Relaxed surfaces of AcRuGe2 (Cmcm)

Miller indices refer to the conventional cell with roughly a = 4.4 Å, b = 17.8 Å, c = 4.3 Å. A slab's termination, or an adsorbate's site, needn't be the most stable one. Unless it was free, the lattice is the bulk crystal's, which may come from another functional.

A (010) slab (4 Ac, 8 Ge and 4 Ru atoms), relaxed in RPBE with the first 11 atoms held:
16
Lattice="6.2808 0 0 0.0795 6.2803 0 0 0 24.9993" pbc="T T F"
Ge 3.974 5.475 6.876
Ac 3.954 2.34 8.055
Ac 0.84 5.495 8.055
Ge 0.815 2.355 9.446
Ge 3.995 5.495 9.446
Ru 2.365 0.785 10.544
Ru 5.545 3.925 10.544
Ru 5.506 0.785 10.567
Ru 2.405 3.925 10.567
Ge 3.955 2.355 11.664
Ge 0.855 5.495 11.664
Ac 0.906 2.445 13.182
Ac 3.906 5.408 13.182
Ge 4.004 2.31 14.356
Ge 0.81 5.544 14.356
Ge 5.503 0.783 15.627

A (010) slab with H added as an adsorbate (4 Ac, 8 Ge, 1 H and 4 Ru atoms), relaxed in RPBE with the first 11 atoms held:
17
Lattice="6.2808 0 0 0.0795 6.2803 0 0 0 24.9993" pbc="T T F"
Ge 5.504 0.783 6.861
Ge 3.975 2.336 8.12
Ge 0.836 5.516 8.12
Ac 0.815 2.355 9.334
Ac 3.995 5.495 9.334
Ge 3.955 2.355 10.835
Ge 0.855 5.495 10.835
Ru 5.506 0.785 11.932
Ru 2.405 3.925 11.932
Ru 2.365 0.785 11.956
Ru 5.545 3.925 11.956
Ge 3.989 5.489 13.087
Ge 0.823 2.363 13.171
Ac 3.98 2.321 14.38
Ac 0.821 5.52 14.38
Ge 3.905 5.406 15.718
H 5.003 0.29 15.876

A (010) slab with CO added as an adsorbate (4 Ac, 1 C, 8 Ge, 1 O and 4 Ru atoms), relaxed in RPBE with the first 11 atoms held:
18
Lattice="6.2808 0 0 0.0795 6.2803 0 0 0 24.9993" pbc="T T F"
Ge 5.504 0.783 6.861
Ge 3.975 2.336 8.12
Ge 0.836 5.516 8.12
Ac 0.815 2.355 9.334
Ac 3.995 5.495 9.334
Ge 3.955 2.355 10.835
Ge 0.855 5.495 10.835
Ru 5.506 0.785 11.932
Ru 2.405 3.925 11.932
Ru 2.365 0.785 11.956
Ru 5.545 3.925 11.956
Ge 3.969 5.47 13.018
Ge 0.849 2.389 13.181
Ac 4.008 2.271 14.352
Ac 0.771 5.549 14.352
Ge 3.752 5.255 15.932
C 4.947 0.233 16.284
O 5.813 1.089 16.477

A (010) slab with CO added as an adsorbate (4 Ac, 1 C, 8 Ge, 1 O and 4 Ru atoms), relaxed in RPBE with the first 11 atoms held:
18
Lattice="6.2808 0 0 0.0795 6.2803 0 0 0 24.9993" pbc="T T F"
Ge 5.504 0.783 6.861
Ge 3.975 2.336 8.12
Ge 0.836 5.516 8.12
Ac 0.815 2.355 9.334
Ac 3.995 5.495 9.334
Ge 3.955 2.355 10.835
Ge 0.855 5.495 10.835
Ru 5.506 0.785 11.932
Ru 2.405 3.925 11.932
Ru 2.365 0.785 11.956
Ru 5.545 3.925 11.956
Ge 0.815 2.341 13.007
Ge 3.995 5.506 13.103
Ac 3.957 2.384 14.52
Ac 0.833 5.6 14.662
C 0.812 1.981 15.381
Ge 3.971 5.562 15.67
O 0.822 3.047 15.994

A (010) slab (4 Ac, 8 Ge and 4 Ru atoms), relaxed in RPBE with the first 11 atoms held:
16
Lattice="6.2808 0 0 0.0795 6.2803 0 0 0 24.9993" pbc="T T F"
Ge 5.504 0.783 6.861
Ge 3.975 2.336 8.12
Ge 0.836 5.516 8.12
Ac 0.815 2.355 9.334
Ac 3.995 5.495 9.334
Ge 3.955 2.355 10.835
Ge 0.855 5.495 10.835
Ru 5.506 0.785 11.932
Ru 2.405 3.925 11.932
Ru 2.365 0.785 11.956
Ru 5.545 3.925 11.956
Ge 0.815 2.355 13.144
Ge 3.995 5.495 13.089
Ac 3.948 2.34 14.446
Ac 0.84 5.488 14.446
Ge 3.974 5.474 15.656
